Relaxed surfaces of InHf4S8 (R-3m)

Miller indices refer to the conventional cell with roughly a = 3.6 Å, c = 82.2 Å. A slab's termination, or an adsorbate's site, needn't be the most stable one. Unless it was free, the lattice is the bulk crystal's, which may come from another functional.

A (0001) slab (4 Hf, 1 In and 8 S atoms), relaxed in r2SCAN:
13
Lattice="3.6222 0 0 -1.8111 3.1369 0 0 0 39.1082" pbc="T T F"
S 0 0 7.509
Hf 1.811 1.046 8.952
S 0 2.091 10.398
S 0 0 13.638
Hf 1.811 1.046 15.063
S 0 2.091 16.552
In 0 2.091 19.554
S 0 2.091 22.557
Hf 0 0 24.046
S 1.811 1.046 25.47
S 0 2.091 28.71
Hf 0 0 30.157
S 1.811 1.046 31.599
